Relaxed structures from a DFT study of interstitial H in amorphous Ga-Zn oxide (Ga:Zn = 2:1)

They can include metastable forms and reference structures, such as a clean host or a free molecule. Learned potentials proposed many of the starting structures, and made any amorphous part.

A periodic cell (Ga48HO96Zn24, charge -1), relaxed in r2SCAN:
169
Lattice="12.6909 0 0 0 12.6909 0 0 0 12.6909" pbc="T T T"
Ga 10.448 2.042 0.112
O 5.955 4.777 0.099
O 11.582 0.486 0.225
O 3.329 6.294 0.242
Ga 10.415 11.575 0.16
O 3.901 2.202 0.325
O 5.396 9.27 0.309
O 8.248 9.91 0.332
Ga 5.522 3.032 0.425
Ga 7.676 0.72 0.474
Zn 0.966 10.4 0.557
Ga 7.444 5.581 0.694
O 7.325 7.39 0.671
Ga 8.958 8.247 0.717
Ga 2.26 2.745 0.906
O 1.141 4.221 0.875
O 2.588 9.133 0.939
O 3.63 11.992 0.969
O 8.9 1.905 1.103
Ga 4.087 10.24 1.126
O 12.353 8.955 1.363
O 11.303 2.765 1.616
O 11.537 5.847 1.585
O 10.091 10.852 1.839
O 1.55 1.36 1.932
Ga 0.206 7.232 1.876
O 7.158 12.278 1.862
Ga 12.321 4.21 1.952
Ga 3.274 5.756 1.981
Zn 5.899 8.188 1.966
Ga 8.172 10.693 2.147
O 6.105 3.027 2.282
O 0.583 11.531 2.26
O 3.332 3.941 2.393
O 8.063 5.4 2.406
O 9.669 8.145 2.397
Ga 2.88 0.138 2.454
Ga 12.589 0.569 2.518
O 1.825 6.738 2.63
Ga 11.133 9.245 2.724
Zn 9.759 2.07 2.847
O 4.619 6.874 2.78
Zn 2.955 8.388 2.929
O 7.119 9.346 2.95
O 4.346 9.804 2.923
O 4.342 1.088 3.044
O 10.801 0.487 3.092
Zn 5.966 0.064 3.265
Ga 4.525 2.897 3.344
Ga 7.315 4.004 3.286
Zn 9.027 6.689 3.592
O 0.012 4.218 3.702
O 12.034 7.621 3.687
Ga 0.956 10.842 4.025
O 2.561 11.892 3.994
O 8.542 2.859 4.053
O 8.636 11.042 4.051
O 1.655 9.131 4.192
O 11.601 10.38 4.157
Ga 10.315 11.771 4.16
O 0.401 1.077 4.311
O 10.019 5.338 4.543
Zn 5.186 6.201 4.476
Zn 11.803 5.787 4.635
Zn 4.086 10.818 4.609
O 6.593 4.883 4.725
Ga 7.797 9.472 4.671
Ga 12.676 2.772 4.786
O 4.968 2.889 5.091
O 8.505 7.847 5.1
Ga 0.577 7.966 5.089
O 5.568 12.21 5.071
Ga 9.458 3.845 5.367
O 10.936 2.69 5.516
O 3.562 5.449 5.499
Zn 1.628 0.387 5.714
O 0.682 6.228 5.661
O 0.849 11.237 5.904
Zn 4.803 1.225 6.014
O 1.191 3.26 6.048
O 10.486 12.279 5.955
Ga 1.927 4.971 6.1
O 5.486 7.196 6.148
O 6.692 9.841 6.125
Ga 6.409 3.678 6.199
O 3.746 9.797 6.202
Zn 11.771 10.386 6.371
Ga 10.951 1.232 6.644
O 3.181 0.648 6.707
O 0.084 8.726 6.719
Ga 5.209 8.879 6.739
O 9.777 9.696 6.711
Ga 6.365 11.603 6.654
O 6.584 1.919 6.848
O 8.317 4.047 6.753
Ga 9.241 7.914 6.798
Ga 4.421 5.97 7.068
Zn 2.006 10.139 7.078
O 8.004 12.283 7.072
O 10.649 6.834 7.18
O 0.011 1.149 7.264
Ga 9.53 11.329 7.521
O 5.542 4.616 7.594
Ga 7.909 1.291 7.919
O 2.056 4.628 7.931
O 9.767 1.506 8.03
Ga 0.974 2.996 7.955
O 3.299 6.931 8.119
Ga 11.989 7.718 8.099
O 5.267 11.706 8.09
Zn 8.627 5.261 8.183
O 8.113 7.224 8.2
O 11.492 11.293 8.195
Zn 3.161 0.526 8.598
O 5.356 8.72 8.618
Ga 0.09 12.577 8.611
O 12.021 3.482 8.658
O 1.987 9.263 8.765
O 1.702 11.825 8.931
H 5.503 2.499 9.024
O 2.015 2.016 9.078
O 0.279 6.558 9.109
Ga 2.046 6.022 9.208
Ga 6.632 7.533 9.308
Ga 3.575 8.481 9.291
O 9.114 11.003 9.331
Ga 5.787 4.213 9.443
Zn 10.946 2.137 9.517
O 7.646 3.97 9.59
Zn 11.737 5.125 9.557
O 11.103 8.485 9.619
O 7.476 0.836 9.653
O 9.799 5.552 9.787
Ga 5.029 11.326 9.84
Zn 10.897 10.426 9.854
O 5.756 6.083 9.966
O 12.042 0.63 10.135
Zn 9.432 7.561 10.098
Zn 5.79 1.594 10.348
Ga 1.904 10.505 10.274
O 4.254 0.296 10.355
Ga 8.098 12.005 10.414
Zn 2.734 3.054 10.483
O 3.781 10.127 10.454
O 1.849 4.806 10.633
O 3.069 7.278 10.613
O 4.477 3.86 10.749
O 7.615 8.336 10.655
Ga 8.967 4.177 10.799
O 6.546 11.071 10.91
O 10.006 2.67 11.142
O 1.131 9.257 11.45
Zn 4.484 5.715 11.495
Ga 0.374 0.583 11.649
O 11.784 4.895 11.586
Zn 11.989 8.581 11.679
O 11.281 10.491 11.72
O 1.516 11.828 11.792
O 1.617 1.93 11.919
Ga 6.827 9.483 11.884
Zn 3.255 0.421 12.048
Ga 0.849 5.241 12.037
O 8.887 12.435 12.076
O 6.46 1.695 12.227
O 10.209 7.58 12.172
Ga 2.33 7.863 12.228
O 8.977 4.986 12.476
Ga 10.641 5.834 12.636
O 0.669 6.985 12.624

A periodic cell (Ga48HO96Zn24, charge -1), relaxed in HSE06:
169
Lattice="12.6909 0 0 0 12.6909 0 0 0 12.6909" pbc="T T T"
Ga 10.439 2.041 0.094
O 5.971 4.759 0.105
Ga 10.409 11.584 0.148
O 11.559 0.489 0.185
O 3.343 6.305 0.243
O 3.903 2.211 0.328
O 5.401 9.279 0.309
O 8.243 9.901 0.34
Ga 5.529 3.023 0.444
Ga 7.674 0.704 0.47
Zn 0.979 10.397 0.553
Ga 7.448 5.576 0.703
O 7.329 7.381 0.682
Ga 8.954 8.244 0.722
Ga 2.26 2.73 0.905
O 1.143 4.202 0.863
O 2.594 9.133 0.931
O 3.623 11.985 0.973
O 8.904 1.877 1.093
Ga 4.088 10.237 1.126
O 12.356 8.958 1.359
O 11.275 2.792 1.58
O 11.555 5.843 1.578
O 10.09 10.862 1.827
O 1.557 1.353 1.945
Ga 12.324 4.198 1.932
Ga 0.212 7.237 1.865
O 7.164 12.275 1.866
Ga 3.281 5.761 1.976
Zn 5.901 8.195 1.966
Ga 8.176 10.693 2.146
O 6.105 3.03 2.296
O 0.595 11.523 2.282
O 3.341 3.95 2.395
O 8.058 5.396 2.414
O 9.674 8.152 2.396
Ga 2.895 0.135 2.46
Ga 12.627 0.55 2.576
O 1.827 6.737 2.614
Ga 11.136 9.252 2.711
Zn 9.773 2.069 2.824
O 4.617 6.874 2.788
Zn 2.957 8.383 2.93
O 4.347 9.802 2.916
O 4.349 1.093 3.039
O 7.127 9.351 2.951
O 10.834 0.493 3.104
Zn 5.98 0.081 3.271
Ga 4.522 2.901 3.348
Ga 7.319 4 3.295
Zn 9.031 6.689 3.6
O 0 4.188 3.682
O 12.042 7.623 3.671
O 8.563 2.866 4.04
Ga 0.975 10.827 4.032
O 8.651 11.037 4.044
O 2.572 11.888 3.995
O 11.603 10.377 4.147
O 1.658 9.117 4.204
Ga 10.325 11.769 4.153
O 0.428 1.091 4.335
Zn 5.173 6.191 4.488
O 10.023 5.345 4.561
Zn 11.817 5.775 4.571
Zn 4.101 10.815 4.605
O 6.582 4.869 4.725
Ga 7.805 9.475 4.666
Ga 12.676 2.776 4.805
O 4.966 2.886 5.091
O 8.504 7.854 5.104
Ga 0.562 7.961 5.086
O 5.577 12.211 5.072
Ga 9.462 3.845 5.366
O 10.937 2.688 5.522
O 3.555 5.445 5.519
O 0.677 6.223 5.636
Zn 1.633 0.375 5.74
O 0.856 11.223 5.902
O 10.488 12.278 5.945
Zn 4.803 1.226 6.018
O 1.179 3.278 6.062
Ga 1.917 4.985 6.114
O 6.692 9.84 6.112
Ga 6.405 3.679 6.207
O 5.474 7.194 6.153
O 3.763 9.788 6.194
Zn 11.77 10.386 6.372
Ga 10.949 1.226 6.642
Ga 6.372 11.597 6.65
O 3.188 0.648 6.725
O 8.316 4.054 6.744
O 0.069 8.715 6.715
Ga 5.22 8.876 6.742
O 9.771 9.697 6.714
O 6.587 1.923 6.849
Ga 9.229 7.92 6.803
Ga 4.418 5.972 7.077
Zn 2.024 10.115 7.057
O 8.007 12.284 7.058
O 10.627 6.844 7.204
O 0.003 1.143 7.265
Ga 9.528 11.33 7.511
O 5.536 4.618 7.597
Ga 7.905 1.282 7.914
O 2.034 4.647 7.938
O 9.761 1.502 8.018
Ga 0.965 3.016 7.963
O 3.298 6.928 8.128
Ga 11.974 7.719 8.101
O 5.291 11.68 8.089
Zn 8.621 5.267 8.183
O 8.099 7.229 8.2
O 11.482 11.299 8.19
Zn 3.135 0.539 8.615
O 5.352 8.71 8.616
Ga 0.079 12.575 8.611
O 12.013 3.485 8.661
O 2 9.275 8.757
H 5.518 2.508 9.028
O 1.685 11.835 8.957
O 2.011 2.042 9.076
O 0.27 6.565 9.105
Ga 2.036 6.036 9.216
Ga 6.631 7.538 9.314
Ga 3.574 8.48 9.292
O 9.103 11.011 9.315
Ga 5.787 4.225 9.445
Zn 10.936 2.135 9.51
O 7.474 0.829 9.644
O 7.642 3.993 9.6
Zn 11.733 5.128 9.561
O 11.096 8.487 9.622
O 9.795 5.557 9.794
Zn 10.873 10.423 9.844
Ga 5.027 11.324 9.834
O 5.755 6.093 9.967
O 12.05 0.642 10.128
Zn 9.43 7.557 10.105
Ga 1.907 10.501 10.272
O 4.255 0.289 10.353
Zn 5.794 1.589 10.357
O 3.781 10.127 10.444
Ga 8.087 12 10.403
Zn 2.727 3.072 10.485
O 1.841 4.82 10.639
O 3.057 7.285 10.61
O 4.475 3.872 10.738
O 7.61 8.336 10.662
Ga 8.964 4.19 10.802
O 6.543 11.062 10.9
O 9.999 2.684 11.134
O 1.133 9.254 11.443
Zn 4.495 5.711 11.502
Ga 0.368 0.574 11.645
O 11.784 4.907 11.59
Zn 11.982 8.599 11.675
O 11.265 10.496 11.709
O 1.504 11.819 11.798
O 1.628 1.903 11.925
Ga 6.829 9.489 11.886
Zn 3.248 0.414 12.048
Ga 0.845 5.244 12.044
O 8.869 12.417 12.066
O 6.455 1.685 12.243
O 10.207 7.578 12.186
Ga 2.33 7.863 12.226
O 8.979 4.993 12.479
Ga 10.641 5.836 12.641
O 0.678 6.983 12.626

A periodic cell (Ga48HO96Zn24, charge +1), relaxed in r2SCAN:
169
Lattice="12.6909 0 0 0 12.6909 0 0 0 12.6909" pbc="T T T"
Ga 10.35 11.541 0.039
O 11.563 0.459 0.124
Ga 10.391 2.003 0.064
O 8.297 9.896 0.215
O 1.254 6.805 0.257
O 5.449 9.4 0.283
Ga 7.574 0.66 0.47
Ga 5.544 3.071 0.479
O 7.328 7.341 0.512
Ga 2.139 2.519 0.641
Ga 7.538 5.528 0.596
Ga 8.96 8.228 0.621
Zn 1.08 10.414 0.64
O 1.066 3.998 0.717
O 4.068 6.812 0.85
O 3.586 12.149 0.844
O 8.807 1.894 0.997
O 3.82 2.987 1.041
O 2.701 9.38 1.035
Ga 4.21 10.428 1.168
O 12.41 8.872 1.268
O 11.645 5.843 1.465
O 11.21 2.756 1.565
O 10.118 10.784 1.72
O 1.462 1.3 1.842
Zn 5.88 8.118 1.761
O 7.095 12.181 1.804
Ga 12.304 4.157 1.857
Ga 0.358 7.182 1.914
Ga 8.173 10.664 2.034
O 0.519 11.482 2.242
O 6.189 3.115 2.259
O 9.713 8.104 2.288
Ga 2.864 0.173 2.437
Ga 12.504 0.515 2.443
O 8.002 5.447 2.351
Ga 3.517 6.364 2.538
Ga 11.169 9.229 2.623
Zn 9.643 2.042 2.762
O 7.163 9.259 2.792
O 10.697 0.45 2.958
O 1.792 6.754 3.036
O 4.62 10.616 2.956
O 4.305 1.105 3.087
Ga 4.595 2.911 3.23
Zn 5.68 12.313 3.192
Ga 7.301 4.086 3.333
O 3.832 4.653 3.287
O 4.814 7.527 3.399
Zn 9.063 6.708 3.472
O 12.669 4.231 3.613
O 12.071 7.623 3.607
O 8.619 11.022 3.941
O 8.519 2.882 4.022
Zn 3.782 9.174 4.009
Ga 0.941 10.825 4.007
O 2.43 12.015 4.011
O 1.806 9.193 4.132
O 11.572 10.36 4.093
Ga 10.288 11.764 4.09
O 0.248 1.058 4.229
H 3.803 4.9 4.278
O 9.986 5.356 4.452
Ga 7.731 9.499 4.531
Zn 11.764 5.808 4.585
Ga 12.61 2.775 4.663
Zn 6.147 6.842 4.741
Ga 0.894 7.737 4.75
O 6.769 5.038 4.816
O 5.158 2.976 5.022
O 8.205 7.758 5.007
O 5.561 12.427 5.178
Ga 9.451 3.859 5.296
Zn 3.744 11.621 5.419
O 10.931 2.739 5.509
O 3.471 5.528 5.607
Zn 1.403 0.414 5.706
O 0.63 6.137 5.667
O 1.192 3.125 5.928
O 0.815 11.179 5.907
O 10.417 12.324 5.864
Zn 4.821 1.433 6.037
O 3.687 9.754 6.022
O 6.712 9.923 6.013
Ga 1.87 4.859 6.071
Ga 6.461 3.787 6.246
Zn 11.736 10.201 6.219
O 5.434 7.461 6.406
O 0.158 8.587 6.516
O 9.686 9.716 6.5
O 3.192 0.488 6.572
Ga 10.87 1.255 6.586
Ga 6.5 11.695 6.555
Ga 9.11 7.978 6.676
O 8.408 4.032 6.778
O 10.498 6.771 6.973
Ga 5.216 9.234 6.966
Zn 1.824 9.82 7.012
O 6.431 2.107 7.149
Ga 4.421 6.08 7.057
O 8.027 12.449 7.075
O 12.647 1.071 7.19
Ga 9.524 11.36 7.401
O 5.599 4.758 7.615
Ga 0.871 2.842 7.832
Zn 9.079 5.463 7.843
O 2.004 4.421 7.874
Ga 11.97 7.598 7.851
O 5.276 11.179 7.866
Ga 7.894 1.456 8.011
O 9.757 1.526 8.035
O 11.427 11.178 8.04
O 8.095 7.249 8.084
O 3.396 6.716 8.437
Zn 3.015 0.357 8.5
Ga 0.009 12.429 8.502
O 11.993 3.434 8.59
O 5.34 8.71 8.796
O 2.047 9.049 8.758
O 1.96 1.894 8.939
O 0.246 6.443 8.904
O 1.602 11.645 8.861
Ga 1.943 5.8 9.065
O 9.073 11.018 9.208
Ga 6.702 7.538 9.268
O 11.019 8.404 9.271
Ga 5.934 4.375 9.426
Zn 10.956 2.09 9.494
Zn 11.711 5.067 9.505
Ga 3.606 8.339 9.485
O 7.298 0.78 9.624
O 7.574 3.579 9.668
O 9.757 5.501 9.685
Zn 10.805 10.266 9.698
Ga 5.014 11.171 9.694
O 12.047 0.564 10.025
O 4.247 0.179 10.102
O 5.965 6.087 10.117
Zn 9.483 7.55 10.062
Zn 2.824 3.019 10.175
O 4.746 3.219 10.247
Ga 1.807 10.305 10.216
Ga 8.059 11.981 10.331
Zn 5.729 1.561 10.413
O 3.694 10.157 10.462
O 7.7 8.356 10.59
Ga 8.936 4.131 10.695
O 2.119 4.82 10.654
O 6.514 11.025 10.786
O 10.106 2.728 11.105
O 3.553 7.388 11.051
O 11.976 5.141 11.45
Ga 0.337 0.458 11.548
O 1.175 9.049 11.474
O 11.21 10.491 11.551
O 1.856 1.654 11.72
O 1.392 11.653 11.703
Zn 3.16 12.666 11.725
Zn 4.888 6.17 11.827
Ga 6.852 9.495 11.801
Zn 12.012 8.736 11.915
Ga 1.024 5.248 12.033
O 8.821 12.441 11.999
O 10.278 7.613 12.09
O 6.185 1.549 12.361
O 9.074 4.995 12.371
O 6.09 4.71 12.548
Ga 10.725 5.861 12.543
Ga 2.637 7.997 12.509

A periodic cell (Ga48HO96Zn24, charge +1), relaxed in HSE06:
169
Lattice="12.6909 0 0 0 12.6909 0 0 0 12.6909" pbc="T T T"
Ga 10.347 11.553 0.028
O 11.54 0.461 0.086
Ga 10.388 2.003 0.05
O 1.209 6.818 0.228
O 8.293 9.889 0.226
O 5.456 9.396 0.291
Ga 7.571 0.655 0.469
Ga 5.542 3.077 0.493
O 7.339 7.342 0.534
Ga 2.135 2.513 0.646
Ga 7.537 5.53 0.602
Ga 8.967 8.23 0.628
Zn 1.092 10.413 0.636
O 1.072 3.997 0.717
O 3.993 6.769 0.816
O 3.585 12.139 0.85
O 8.817 1.866 0.993
O 3.817 2.975 1.029
O 2.705 9.371 1.017
Ga 4.205 10.418 1.165
O 12.408 8.882 1.268
O 11.193 2.779 1.533
O 11.649 5.836 1.465
O 10.118 10.801 1.711
Ga 12.306 4.149 1.846
Zn 5.92 8.153 1.784
O 7.104 12.184 1.808
O 1.47 1.291 1.852
Ga 0.351 7.189 1.9
Ga 8.187 10.676 2.038
O 6.181 3.135 2.27
O 9.72 8.118 2.294
O 0.537 11.47 2.262
Ga 2.882 0.175 2.442
O 8.011 5.446 2.351
Ga 12.546 0.495 2.496
Ga 3.508 6.353 2.519
Ga 11.171 9.244 2.616
Zn 9.663 2.04 2.745
O 7.187 9.281 2.811
O 4.626 10.602 2.946
O 10.74 0.459 2.977
O 1.787 6.761 3.014
O 4.315 1.113 3.085
Zn 5.68 12.305 3.196
Ga 4.603 2.917 3.251
Ga 7.316 4.086 3.332
O 3.811 4.647 3.289
O 4.819 7.512 3.363
Zn 9.073 6.709 3.478
O 12.663 4.204 3.6
O 12.077 7.625 3.593
O 8.64 11.031 3.942
O 8.543 2.891 4.006
Zn 3.796 9.165 4.009
Ga 0.969 10.813 4.015
O 2.449 12.008 4.01
O 11.576 10.363 4.088
Ga 10.303 11.77 4.095
O 1.819 9.18 4.154
O 0.284 1.068 4.252
H 3.778 4.896 4.274
O 9.995 5.364 4.469
Zn 11.783 5.795 4.535
Ga 7.764 9.511 4.544
Ga 12.614 2.776 4.682
Zn 6.143 6.832 4.735
Ga 0.89 7.728 4.734
O 6.77 5.03 4.809
O 5.163 2.977 5.031
O 8.21 7.766 5.01
O 5.569 12.425 5.186
Ga 9.459 3.861 5.293
Zn 3.751 11.629 5.436
O 10.932 2.731 5.509
O 3.467 5.503 5.617
O 0.634 6.135 5.645
Zn 1.413 0.404 5.73
O 1.179 3.139 5.948
O 0.827 11.169 5.902
O 10.419 12.327 5.867
Zn 4.838 1.432 6.046
O 3.703 9.757 6.018
O 6.715 9.92 6.007
Ga 1.862 4.865 6.087
Ga 6.469 3.792 6.249
Zn 11.739 10.198 6.215
O 5.409 7.458 6.382
O 0.147 8.578 6.519
O 9.674 9.716 6.499
O 3.202 0.491 6.587
Ga 10.872 1.254 6.59
Ga 6.502 11.682 6.557
Ga 9.1 7.981 6.685
O 8.412 4.044 6.764
O 10.481 6.782 6.992
Ga 5.224 9.225 6.959
Zn 1.829 9.786 6.99
O 6.447 2.113 7.144
Ga 4.415 6.076 7.055
O 8.027 12.44 7.069
O 12.644 1.068 7.198
Ga 9.526 11.359 7.396
O 5.602 4.764 7.612
Ga 0.86 2.85 7.845
Zn 9.072 5.472 7.845
O 1.982 4.436 7.887
Ga 11.953 7.602 7.857
O 5.292 11.167 7.871
Ga 7.893 1.436 8.003
O 9.751 1.524 8.027
O 11.423 11.177 8.034
O 8.075 7.253 8.081
O 3.383 6.719 8.425
Zn 2.999 0.366 8.517
Ga 0.001 12.424 8.504
O 11.983 3.432 8.597
O 5.337 8.691 8.778
O 2.058 9.061 8.751
O 1.962 1.914 8.94
O 0.232 6.449 8.903
O 1.592 11.656 8.882
Ga 1.931 5.819 9.067
O 9.072 11.037 9.2
Ga 6.698 7.537 9.278
O 11.006 8.408 9.274
Ga 5.936 4.38 9.421
Zn 10.946 2.083 9.493
Zn 11.707 5.066 9.513
Ga 3.607 8.343 9.476
O 7.293 0.778 9.618
O 7.569 3.596 9.681
O 9.751 5.503 9.689
Zn 10.789 10.267 9.693
Ga 5.015 11.178 9.693
O 12.051 0.568 10.018
O 4.25 0.177 10.11
O 5.952 6.088 10.114
Zn 9.483 7.542 10.076
Zn 2.829 3.051 10.158
O 4.748 3.223 10.228
Ga 1.816 10.306 10.213
Ga 8.05 11.981 10.326
Zn 5.729 1.566 10.424
O 3.7 10.158 10.447
O 7.691 8.346 10.603
Ga 8.934 4.137 10.698
O 2.106 4.837 10.653
O 6.517 11.012 10.776
O 3.542 7.397 11.036
O 10.093 2.732 11.1
Ga 0.329 0.455 11.543
O 11.965 5.125 11.459
O 1.175 9.059 11.463
O 11.191 10.488 11.548
O 1.84 1.645 11.734
O 1.386 11.655 11.706
Zn 3.146 12.671 11.732
Zn 4.867 6.161 11.821
Ga 6.855 9.497 11.807
Zn 12.012 8.746 11.916
Ga 1.012 5.244 12.035
O 8.802 12.427 11.995
O 10.277 7.604 12.104
O 6.192 1.562 12.371
O 9.067 5.001 12.37
Ga 10.721 5.853 12.55
Ga 2.624 7.981 12.499
O 6.087 4.715 12.567

A periodic cell (Ga48HO96Zn24, charge +1), relaxed in r2SCAN:
169
Lattice="12.6909 0 0 0 12.6909 0 0 0 12.6909" pbc="T T T"
Ga 10.465 2.006 0.104
Ga 10.423 11.527 0.126
O 11.621 0.444 0.213
O 3.903 2.291 0.205
O 3.256 6.153 0.26
O 5.391 9.267 0.319
O 8.241 9.874 0.309
Ga 7.713 0.68 0.519
Ga 5.55 3.009 0.483
Zn 0.999 10.41 0.545
Ga 7.461 5.523 0.617
O 7.301 7.335 0.598
Ga 8.94 8.195 0.661
O 1.168 4.209 0.82
Ga 2.263 2.728 0.855
O 2.6 9.139 0.997
O 3.628 12.001 0.978
O 8.921 1.905 1.099
Ga 4.106 10.251 1.158
O 12.337 8.925 1.31
O 11.547 5.809 1.523
O 11.364 2.683 1.61
Ga 0.204 7.207 1.832
O 10.096 10.803 1.801
O 1.539 1.335 1.851
Ga 12.342 4.175 1.875
Zn 5.911 8.124 1.924
O 7.161 12.225 1.871
Ga 3.224 5.7 2.016
Ga 8.175 10.635 2.122
O 0.6 11.515 2.215
O 6.068 3.075 2.31
O 9.644 8.115 2.347
Ga 12.528 0.554 2.38
O 3.281 3.893 2.441
O 8.035 5.384 2.351
Ga 2.837 0.132 2.456
O 1.797 6.718 2.645
Ga 11.109 9.222 2.671
O 4.592 6.857 2.758
Zn 9.743 2.037 2.852
Zn 2.963 8.365 2.935
O 7.091 9.306 2.918
O 10.753 0.436 3.032
O 4.322 1.081 3.045
O 4.337 9.827 2.955
Zn 5.913 12.686 3.216
Ga 7.314 4.021 3.292
Ga 4.501 2.889 3.377
O 0.024 4.197 3.636
Zn 8.992 6.69 3.557
O 12.016 7.609 3.635
O 8.52 2.844 4.05
Ga 0.913 10.8 3.985
O 8.629 10.999 4.021
O 2.514 11.908 4.022
O 11.597 10.358 4.122
Ga 10.3 11.746 4.138
O 0.343 1.032 4.199
O 1.651 9.108 4.195
O 9.992 5.34 4.499
Zn 11.787 5.76 4.487
Zn 5.186 6.202 4.453
Ga 7.743 9.465 4.638
Zn 4.022 10.786 4.614
Ga 12.656 2.726 4.681
O 6.628 4.925 4.738
Ga 0.555 7.921 5.046
O 4.996 2.926 5.115
O 8.473 7.855 5.076
O 5.541 12.209 5.08
Ga 9.465 3.837 5.325
O 10.947 2.692 5.488
O 3.534 5.44 5.471
Zn 1.519 0.303 5.609
O 0.629 6.173 5.613
Zn 5.022 1.216 5.936
O 1.239 3.139 5.927
Ga 1.881 4.897 5.949
O 0.832 11.182 5.899
O 10.441 12.294 5.927
O 5.401 7.204 6.125
O 6.663 9.842 6.127
Ga 6.463 3.761 6.232
O 3.71 9.835 6.246
Zn 11.743 10.339 6.352
O 3.136 0.977 6.568
Ga 10.925 1.237 6.616
H 2.892 1.916 6.613
O 0.028 8.651 6.692
Ga 5.17 8.882 6.723
O 9.763 9.74 6.693
Ga 6.334 11.587 6.676
O 8.388 4.091 6.767
Ga 9.184 7.999 6.77
O 6.527 2.039 7.009
Ga 4.359 5.969 7.044
Zn 1.949 10.068 7.121
O 7.943 12.325 7.085
O 0.01 1.115 7.195
O 10.529 6.789 7.18
Ga 9.512 11.388 7.493
O 5.559 4.685 7.596
O 1.998 4.535 7.783
Ga 0.9 2.923 7.865
Zn 9.074 5.465 7.901
Ga 7.891 1.331 7.982
O 9.756 1.464 8.032
O 5.12 11.84 8.028
Ga 11.943 7.657 8.076
O 8.113 7.276 8.172
O 11.497 11.272 8.155
O 3.34 6.826 8.289
Zn 3.193 0.461 8.595
O 11.985 3.437 8.597
O 5.349 8.714 8.592
Ga 0.105 12.533 8.551
O 1.971 9.169 8.808
O 1.741 11.769 8.793
O 2.046 1.985 8.931
Ga 1.962 5.861 9.041
O 0.24 6.466 9.057
Ga 6.66 7.582 9.28
O 9.124 11.071 9.306
Ga 5.932 4.382 9.401
Ga 3.603 8.489 9.353
Zn 10.95 2.078 9.509
Zn 11.707 5.038 9.579
O 11.08 8.444 9.562
O 7.338 0.796 9.655
O 7.561 3.599 9.669
O 9.752 5.481 9.748
Zn 10.879 10.38 9.799
Ga 5.044 11.403 9.815
O 12.093 0.602 10.08
O 5.877 6.105 10.066
Zn 9.426 7.55 10.12
O 4.739 3.27 10.219
O 4.265 0.351 10.338
Ga 1.917 10.506 10.253
Zn 2.795 2.981 10.389
O 3.786 10.216 10.383
Ga 8.086 12.014 10.421
Zn 5.809 1.673 10.467
O 2.088 4.844 10.598
O 7.624 8.366 10.638
Ga 8.92 4.088 10.729
O 3.472 7.495 10.871
O 6.539 11.06 10.873
O 10.06 2.651 11.131
O 11.908 4.901 11.539
O 1.167 9.272 11.468
Ga 0.4 0.583 11.607
Zn 4.636 6.012 11.61
Zn 12.015 8.589 11.747
O 11.275 10.461 11.664
O 1.552 11.838 11.725
O 1.636 1.942 11.834
Ga 6.804 9.488 11.87
Zn 3.278 0.408 12.037
Ga 1.002 5.263 11.99
O 10.213 7.536 12.127
O 8.903 12.424 12.072
O 6.465 1.643 12.34
Ga 2.377 7.91 12.275
O 8.999 4.941 12.399
Ga 10.678 5.782 12.555
O 0.718 6.991 12.586
O 5.955 4.731 12.654
